Relaxed structures: R-3m KYS2(10-14) on P4mm BaTiO3(210)

1 cell of KYS2(10-14) on 1 of BaTiO3(210), with [1-210] along [001]; the film is strained by +3.0% and +0.3% in the plane and −0.5% along its normal. The learned potential PET-MAD placed the film on the substrate, for up to three pairs of terminations. DFT then relaxed up to 6 Å on each side of the interface, with the rest of the substrate held and the rest of the film rigid, and the same atoms of each slab alone.

The interface (11 Ba, 7 K, 33 O, 14 S, 11 Ti and 7 Y atoms), relaxed in r2SCAN+rVV10:
83
Lattice="4.0379 0 0 0 8.891 0 0 0 51.84" pbc="T T F"
O 1.963 1.147 6.649
Ba 4.011 5.435 6.781
O 3.969 2.899 7.437
O 1.975 7.042 7.503
Ti 2.055 2.573 7.626
Ba 0.012 0.02 8.081
O 1.955 4.552 8.236
Ti 2.047 6.312 9.212
O 3.962 6.265 9.244
O 1.974 1.81 9.287
O 1.954 8.04 10.13
Ba 0.009 3.605 10.183
Ti 2.115 0.859 11.049
O 3.939 0.886 11.01
O 1.971 5.321 11.05
O 1.974 2.667 11.919
Ba 0.013 7.113 11.919
O 1.974 0 12.809
Ti 2.087 4.446 12.809
O 3.953 4.446 12.809
Ba 0.013 1.778 13.698
O 1.974 6.224 13.698
O 1.974 3.556 14.587
Ti 2.087 8.002 14.587
O 3.953 8.002 14.587
O 1.974 0.889 15.476
Ba 0.013 5.335 15.476
Ti 2.087 2.667 16.365
O 3.953 2.667 16.365
O 1.974 7.113 16.365
Ba 0.013 0 17.254
O 1.974 4.446 17.254
O 1.974 1.778 18.143
Ti 2.087 6.224 18.143
O 3.953 6.224 18.143
Ba 0.013 3.556 19.032
O 1.974 8.002 19.032
Ti 2.087 0.889 19.921
O 3.953 0.889 19.921
O 1.974 5.335 19.921
Ba 0.011 7.167 20.839
O 1.965 2.715 20.851
O 1.965 0.062 21.618
Ti 2.095 4.501 21.642
O 3.939 4.433 21.768
Ba 4.032 1.714 22.55
O 1.958 6.175 22.574
O 3.955 7.983 23.424
Ti 2.077 7.921 23.596
O 1.983 3.555 23.712
O 1.98 0.921 24.334
Ba 4.035 5.364 24.459
O 1.978 7.113 25.133
Ti 1.999 2.463 25.159
O 4.003 2.648 25.49
K 4.008 7.892 26.793
S 1.991 4.707 27.112
S 1.99 1.191 27.687
Y 4.01 3.042 27.72
K 1.99 5.608 30.306
S 4.008 2.984 30.398
Y 1.99 1.053 30.465
S 4.009 8.08 30.559
S 1.99 1.027 33.188
K 4.007 3.57 33.353
Y 4.008 8.015 33.353
S 1.988 6.11 33.52
S 4.009 7.983 36.113
K 1.988 1.635 36.277
Y 1.989 6.08 36.277
S 4.007 4.175 36.444
S 1.99 6.048 39.037
Y 4.008 4.145 39.201
K 4.007 8.591 39.201
S 1.988 2.24 39.368
S 4.008 4.111 41.976
Y 1.989 2.236 42.14
K 1.989 6.614 42.135
S 4.006 0.299 42.199
Y 4.007 0.146 44.834
S 1.99 2.083 44.879
K 4.012 4.686 45.182
S 1.99 7.281 45.191

The strained slab of R-3m KYS2(10-14) alone (7 K, 14 S and 7 Y atoms), relaxed in r2SCAN+rVV10:
28
Lattice="4.0379 0 0 0 8.891 0 0 0 32" pbc="T T F"
S 1.989 4.884 7.087
K 4.014 7.492 7.084
S 1.989 1.2 7.395
Y 4.008 3.126 7.453
Y 1.99 1.041 10.144
S 4.008 2.974 10.082
K 1.989 5.554 10.152
S 4.008 8.06 10.297
S 1.99 1.039 12.913
K 4.008 3.581 13.078
Y 4.008 8.027 13.078
S 1.988 6.122 13.245
S 4.009 7.995 15.838
K 1.989 1.647 16.002
Y 1.989 6.092 16.002
S 4.007 4.187 16.169
S 1.99 6.06 18.762
Y 4.008 4.157 18.926
K 4.008 8.603 18.926
S 1.988 2.252 19.093
S 4.008 4.122 21.701
S 4.006 0.311 21.924
Y 1.989 2.248 21.865
K 1.989 6.626 21.86
Y 4.007 0.158 24.559
S 1.991 2.095 24.604
K 4.012 4.699 24.907
S 1.99 7.293 24.916

The interface (11 Ba, 7 K, 33 O, 14 S, 11 Ti and 7 Y atoms), relaxed in r2SCAN+rVV10:
83
Lattice="4.0379 0 0 0 8.891 0 0 0 53.76" pbc="T T F"
O 3.878 2.6 7.329
Ti 2.057 2.871 7.761
O 1.995 7.292 7.772
Ba 4.03 8.812 8.409
O 1.975 4.438 8.507
O 1.952 1.781 9.162
Ti 2.083 6.333 9.217
O 3.945 6.262 9.442
Ba 0.004 3.646 10.35
O 1.95 8.058 10.32
O 3.93 0.906 11.113
Ti 2.094 0.82 11.25
O 1.968 5.273 11.263
O 1.96 2.625 12.036
Ba 0.011 7.054 12.031
O 1.974 0 12.963
Ti 2.087 4.446 12.963
O 3.953 4.446 12.963
Ba 0.013 1.778 13.853
O 1.974 6.224 13.853
O 1.974 3.556 14.742
Ti 2.087 8.002 14.742
O 3.953 8.002 14.742
O 1.974 0.889 15.631
Ba 0.013 5.335 15.631
Ti 2.087 2.667 16.52
O 3.953 2.667 16.52
O 1.974 7.113 16.52
Ba 0.013 0 17.409
O 1.974 4.446 17.409
O 1.974 1.778 18.298
Ti 2.087 6.224 18.298
O 3.953 6.224 18.298
Ba 0.013 3.556 19.187
O 1.974 8.002 19.187
Ti 2.087 0.889 20.076
O 3.953 0.889 20.076
O 1.974 5.335 20.076
O 1.972 2.69 20.973
Ba 0.013 7.129 20.986
O 1.972 0.042 21.833
Ti 2.122 4.476 21.827
O 3.933 4.453 21.869
Ba 0.014 1.727 22.679
O 1.954 6.208 22.754
O 1.959 3.583 23.64
O 3.954 7.983 23.641
Ti 2.056 7.865 23.676
O 1.937 0.82 24.692
Ba 0.011 5.318 25.02
Ti 2.094 2.665 25.19
O 3.942 2.505 25.297
O 1.975 7.176 25.369
Ba 4.005 8.819 26.181
O 1.927 3.975 26.463
S 3.971 6.032 28.459
Y 1.947 4.116 28.6
S 3.965 2.062 28.841
K 1.958 8.393 29.07
S 1.947 4.016 31.457
Y 3.966 2.152 31.645
K 3.969 6.508 31.678
S 1.947 0.234 31.878
S 3.967 2.105 34.428
Y 1.947 0.202 34.592
K 1.946 4.647 34.592
S 3.965 7.188 34.759
S 1.948 0.17 37.352
K 3.965 2.712 37.516
Y 3.966 7.158 37.516
S 1.946 5.253 37.683
S 3.967 7.126 40.276
K 1.946 0.777 40.441
Y 1.947 5.223 40.44
S 3.965 3.318 40.608
S 1.947 5.188 43.216
S 1.945 1.377 43.438
Y 3.966 3.314 43.379
K 3.965 7.692 43.374
Y 1.946 1.224 46.073
S 3.967 3.161 46.118
K 1.951 5.764 46.422
S 3.966 8.359 46.431
